Relaxed surfaces of TiPt4Al8Ni6Zn (P-6m2)

Miller indices refer to the conventional cell with roughly a = 4.1 Å, c = 17.9 Å. A slab's termination, or an adsorbate's site, needn't be the most stable one. Unless it was free, the lattice is the bulk crystal's, which may come from another functional.

A (0001) slab (8 Al, 6 Ni, 4 Pt, 1 Ti and 1 Zn atoms), relaxed in RPBE with the first 15 atoms held:
20
Lattice="4.1944 0 0 -2.0972 3.6324 0 0 0 31.9063" pbc="T T F"
Zn 0 2.422 6.347
Ni 0 0 7.262
Al 2.097 1.211 7.858
Ni 0 2.422 8.821
Al 0 0 9.657
Ni 2.097 1.211 10.476
Al 0 2.422 11.235
Pt 0 0 12.259
Al 2.097 1.211 13.215
Pt 0 2.422 13.929
Ti 0 0 15.306
Pt 0 2.422 16.682
Al 2.097 1.211 17.397
Pt 0 0 18.353
Al 0 2.422 19.377
Ni 2.097 1.211 20.09
Al 0 0 20.948
Ni 0 2.422 21.924
Al 2.097 1.211 22.7
Ni 0 0 23.24

A (0001) slab with C added as an adsorbate (24 Al, 1 C, 18 Ni, 12 Pt, 3 Ti and 3 Zn atoms), relaxed in RPBE with the first 45 atoms held:
61
Lattice="0 7.2649 0 -6.2916 3.6324 0 0 0 31.9063" pbc="T T F"
Zn -4.194 2.422 6.347
Zn 0 2.422 6.347
Zn -2.097 6.054 6.347
Ni 0 0 7.262
Ni -2.097 3.632 7.262
Ni -4.194 7.265 7.262
Al -2.097 1.211 7.858
Al -4.194 4.843 7.858
Al 0 4.843 7.858
Ni -4.194 2.422 8.821
Ni 0 2.422 8.821
Ni -2.097 6.054 8.821
Al 0 0 9.657
Al -2.097 3.632 9.657
Al -4.194 7.265 9.657
Ni -2.097 1.211 10.476
Ni -4.194 4.843 10.476
Ni 0 4.843 10.476
Al -4.194 2.422 11.235
Al 0 2.422 11.235
Al -2.097 6.054 11.235
Pt 0 0 12.259
Pt -2.097 3.632 12.259
Pt -4.194 7.265 12.259
Al -2.097 1.211 13.215
Al -4.194 4.843 13.215
Al 0 4.843 13.215
Pt -4.194 2.422 13.929
Pt 0 2.422 13.929
Pt -2.097 6.054 13.929
Ti 0 0 15.306
Ti -2.097 3.632 15.306
Ti -4.194 7.265 15.306
Pt -4.194 2.422 16.682
Pt 0 2.422 16.682
Pt -2.097 6.054 16.682
Al -2.097 1.211 17.397
Al -4.194 4.843 17.397
Al 0 4.843 17.397
Pt 0 0 18.353
Pt -2.097 3.632 18.353
Pt -4.194 7.265 18.353
Al -4.194 2.422 19.377
Al 0 2.422 19.377
Al -2.097 6.054 19.377
Ni -2.097 1.252 20.121
Ni -0.036 4.823 20.121
Ni -4.15 4.818 20.219
Al -4.196 7.297 20.955
Al -0.029 7.25 20.955
Al -2.073 3.619 21.168
Ni -6.235 6.021 21.696
Ni -2.143 6.115 21.898
Ni -4.27 9.695 21.898
Al -4.031 4.749 22.739
Al -0.086 5.079 22.758
Al -2.345 8.432 22.758
Ni -0.101 0.356 23.311
Ni -4.554 7.174 23.311
C -5.645 5.681 23.634
Ni -0.934 2.961 23.762

A (0001) slab with C added as an adsorbate (24 Al, 1 C, 18 Ni, 12 Pt, 3 Ti and 3 Zn atoms), relaxed in RPBE with the first 45 atoms held:
61
Lattice="0 7.2649 0 -6.2916 3.6324 0 0 0 31.9063" pbc="T T F"
Zn -4.194 2.422 6.347
Zn 0 2.422 6.347
Zn -2.097 6.054 6.347
Ni 0 0 7.262
Ni -2.097 3.632 7.262
Ni -4.194 7.265 7.262
Al -2.097 1.211 7.858
Al -4.194 4.843 7.858
Al 0 4.843 7.858
Ni -4.194 2.422 8.821
Ni 0 2.422 8.821
Ni -2.097 6.054 8.821
Al 0 0 9.657
Al -2.097 3.632 9.657
Al -4.194 7.265 9.657
Ni -2.097 1.211 10.476
Ni -4.194 4.843 10.476
Ni 0 4.843 10.476
Al -4.194 2.422 11.235
Al 0 2.422 11.235
Al -2.097 6.054 11.235
Pt 0 0 12.259
Pt -2.097 3.632 12.259
Pt -4.194 7.265 12.259
Al -2.097 1.211 13.215
Al -4.194 4.843 13.215
Al 0 4.843 13.215
Pt -4.194 2.422 13.929
Pt 0 2.422 13.929
Pt -2.097 6.054 13.929
Ti 0 0 15.306
Ti -2.097 3.632 15.306
Ti -4.194 7.265 15.306
Pt -4.194 2.422 16.682
Pt 0 2.422 16.682
Pt -2.097 6.054 16.682
Al -2.097 1.211 17.397
Al -4.194 4.843 17.397
Al 0 4.843 17.397
Pt 0 0 18.353
Pt -2.097 3.632 18.353
Pt -4.194 7.265 18.353
Al -4.194 2.422 19.377
Al 0 2.422 19.377
Al -2.097 6.054 19.377
Ni -4.202 4.839 20.146
Ni -0.007 4.84 20.07
Ni -2.103 8.472 20.07
Al -6.283 3.637 20.948
Al -2.095 3.634 20.963
Al -4.192 7.266 20.963
Ni -0.015 2.458 21.923
Ni -2.034 6.09 21.876
Ni -4.171 9.656 21.923
Al -2.066 1.365 22.67
Al -4.43 4.707 22.719
Al -6.142 8.426 22.67
Ni -2.079 3.971 23.316
Ni -3.893 7.111 23.316
Ni -0.153 7.176 23.276
C -2.801 5.647 23.565

A (0001) slab (24 Al, 18 Ni, 12 Pt, 3 Ti and 3 Zn atoms), relaxed in RPBE with the first 45 atoms held:
60
Lattice="0 7.2649 0 -6.2916 3.6324 0 0 0 31.9063" pbc="T T F"
Zn -4.194 2.422 6.347
Zn 0 2.422 6.347
Zn -2.097 6.054 6.347
Ni 0 0 7.262
Ni -2.097 3.632 7.262
Ni -4.194 7.265 7.262
Al -2.097 1.211 7.858
Al -4.194 4.843 7.858
Al 0 4.843 7.858
Ni -4.194 2.422 8.821
Ni 0 2.422 8.821
Ni -2.097 6.054 8.821
Al 0 0 9.657
Al -2.097 3.632 9.657
Al -4.194 7.265 9.657
Ni -2.097 1.211 10.476
Ni -4.194 4.843 10.476
Ni 0 4.843 10.476
Al -4.194 2.422 11.235
Al 0 2.422 11.235
Al -2.097 6.054 11.235
Pt 0 0 12.259
Pt -2.097 3.632 12.259
Pt -4.194 7.265 12.259
Al -2.097 1.211 13.215
Al -4.194 4.843 13.215
Al 0 4.843 13.215
Pt -4.194 2.422 13.929
Pt 0 2.422 13.929
Pt -2.097 6.054 13.929
Ti 0 0 15.306
Ti -2.097 3.632 15.306
Ti -4.194 7.265 15.306
Pt -4.194 2.422 16.682
Pt 0 2.422 16.682
Pt -2.097 6.054 16.682
Al -2.097 1.211 17.397
Al -4.194 4.843 17.397
Al 0 4.843 17.397
Pt 0 0 18.353
Pt -2.097 3.632 18.353
Pt -4.194 7.265 18.353
Al -4.194 2.422 19.377
Al 0 2.422 19.377
Al -2.097 6.054 19.377
Ni -2.098 1.211 20.085
Ni -4.196 4.844 20.084
Ni -0.001 4.844 20.085
Al -0.002 0.001 20.948
Al -2.099 3.634 20.948
Al -4.196 7.266 20.948
Ni -4.197 2.423 21.926
Ni -0.003 2.423 21.925
Ni -2.1 6.055 21.926
Al -2.099 1.213 22.697
Al -4.198 4.845 22.696
Al -0.002 4.844 22.697
Ni -2.103 3.636 23.239
Ni -4.196 7.267 23.239
Ni -0.002 7.265 23.239

A (11-20) slab (32 Al, 24 Ni, 16 Pt, 4 Ti and 4 Zn atoms), relaxed in RPBE:
80
Lattice="7.2649 0 0 0 18.4117 0 0 0 20.9916" pbc="T T F"
Al 1.101 2.258 7.223
Al 6.045 3.998 7.189
Al 6.045 14.413 7.189
Al 1.101 16.154 7.223
Pt 5.939 1.382 7.342
Pt 3.531 3.035 7.31
Al 3.697 5.588 7.276
Al 3.697 12.823 7.276
Pt 3.531 15.376 7.31
Pt 5.939 17.03 7.342
Ni 1.206 4.838 7.403
Al 1.294 7.37 7.446
Al 1.294 11.042 7.446
Ni 1.206 13.574 7.403
Ti 3.618 0 7.464
Ni 6.146 6.495 7.518
Ni 3.713 7.976 7.519
Ni 3.713 10.436 7.519
Ni 6.146 11.917 7.518
Zn 6.013 9.206 7.605
Ti 7.156 0 9.329
Pt 2.27 1.362 9.424
Al 4.747 2.073 9.383
Al 2.42 4.004 9.371
Al 0.063 5.596 9.446
Al 0.063 12.816 9.446
Al 2.42 14.408 9.371
Al 4.747 16.338 9.383
Pt 2.27 17.049 9.424
Pt 7.189 3.038 9.518
Ni 4.903 4.778 9.485
Ni 2.531 6.486 9.488
Al 4.932 7.366 9.491
Ni 0.08 7.983 9.493
Zn 2.475 9.206 9.461
Ni 0.08 10.429 9.493
Al 4.932 11.046 9.491
Ni 2.531 11.926 9.488
Ni 4.903 13.634 9.485
Pt 7.189 15.374 9.518
Pt 3.556 3.038 11.473
Ni 1.271 4.778 11.507
Al 3.695 5.596 11.546
Ni 6.164 6.486 11.504
Al 1.299 7.366 11.501
Ni 3.713 7.983 11.499
Zn 6.107 9.206 11.53
Ni 3.713 10.429 11.499
Al 1.299 11.046 11.501
Ni 6.164 11.926 11.504
Al 3.695 12.816 11.546
Ni 1.271 13.634 11.507
Pt 3.556 15.374 11.473
Pt 5.902 1.362 11.568
Al 1.114 2.073 11.609
Al 6.053 4.004 11.621
Al 6.053 14.408 11.621
Al 1.114 16.338 11.609
Pt 5.902 17.049 11.568
Ti 3.523 0 11.662
Zn 2.38 9.206 13.387
Ti 7.251 0 13.527
Ni 2.513 6.495 13.474
Al 4.927 7.37 13.546
Ni 0.081 7.976 13.472
Ni 0.081 10.436 13.472
Al 4.927 11.042 13.546
Ni 2.513 11.917 13.474
Pt 2.306 1.382 13.649
Ni 4.839 4.838 13.589
Ni 4.839 13.574 13.589
Pt 2.306 17.03 13.649
Pt 7.163 3.035 13.681
Al 0.065 5.588 13.716
Al 0.065 12.823 13.716
Pt 7.163 15.376 13.681
Al 4.733 2.258 13.769
Al 2.412 3.998 13.803
Al 2.412 14.413 13.803
Al 4.733 16.154 13.769

A (11-20) slab with C added as an adsorbate (32 Al, 1 C, 24 Ni, 16 Pt, 4 Ti and 4 Zn atoms), relaxed in RPBE with the first 40 atoms held:
81
Lattice="7.2649 0 0 0 18.4117 0 0 0 20.9916" pbc="T T F"
Al 6.045 3.998 5.939
Al 6.045 14.413 5.939
Al 1.101 2.258 5.973
Al 3.697 5.588 6.026
Al 3.697 12.823 6.026
Al 1.101 16.154 5.973
Pt 5.939 1.382 6.092
Pt 3.531 3.035 6.06
Pt 3.531 15.376 6.06
Pt 5.939 17.03 6.092
Ti 3.618 0 6.214
Ni 1.206 4.838 6.153
Al 1.294 7.37 6.196
Al 1.294 11.042 6.196
Ni 1.206 13.574 6.153
Ni 6.146 6.495 6.268
Ni 3.713 7.976 6.269
Ni 3.713 10.436 6.269
Ni 6.146 11.917 6.268
Zn 6.013 9.206 6.355
Ti 7.156 0 8.079
Al 4.747 2.073 8.133
Al 2.42 4.004 8.121
Al 2.42 14.408 8.121
Al 4.747 16.338 8.133
Pt 2.27 1.362 8.174
Ni 4.903 4.778 8.235
Al 0.063 5.596 8.196
Ni 2.531 6.486 8.238
Al 4.932 7.366 8.241
Ni 0.08 7.983 8.243
Zn 2.475 9.206 8.211
Ni 0.08 10.429 8.243
Al 4.932 11.046 8.241
Ni 2.531 11.926 8.238
Al 0.063 12.816 8.196
Ni 4.903 13.634 8.235
Pt 2.27 17.049 8.174
Pt 7.189 3.038 8.268
Pt 7.189 15.374 8.268
Pt 3.564 3.038 10.218
Al 1.284 7.337 10.241
Ni 3.681 7.993 10.222
Zn 6.105 9.206 10.193
Ni 3.681 10.419 10.222
Al 1.284 11.075 10.241
Pt 3.564 15.374 10.218
Pt 5.905 1.364 10.328
Ni 1.278 4.754 10.25
Al 3.691 5.604 10.287
Ni 6.148 6.508 10.295
Ni 6.148 11.904 10.295
Al 3.691 12.808 10.287
Ni 1.278 13.658 10.25
Pt 5.905 17.048 10.328
Ti 3.531 0 10.413
Al 1.118 2.054 10.36
Al 6.048 4.015 10.377
Al 6.048 14.397 10.377
Al 1.118 16.358 10.36
Zn 2.354 9.206 12.139
Ni 2.505 6.515 12.217
Ni 2.505 11.897 12.217
Ti 7.257 0 12.278
Ni 4.829 4.931 12.332
Al 4.882 7.499 12.33
Ni 0.127 7.951 12.306
Ni 0.127 10.46 12.306
Al 4.882 10.913 12.33
Ni 4.829 13.48 12.332
Pt 2.326 1.384 12.4
Pt 7.171 3.033 12.427
Pt 7.171 15.378 12.427
Pt 2.326 17.028 12.4
Al 4.738 2.299 12.524
Al 0.083 5.568 12.457
Al 0.083 12.844 12.457
Al 4.738 16.113 12.524
Al 2.429 4.005 12.553
C 6.027 9.206 12.616
Al 2.429 14.406 12.553
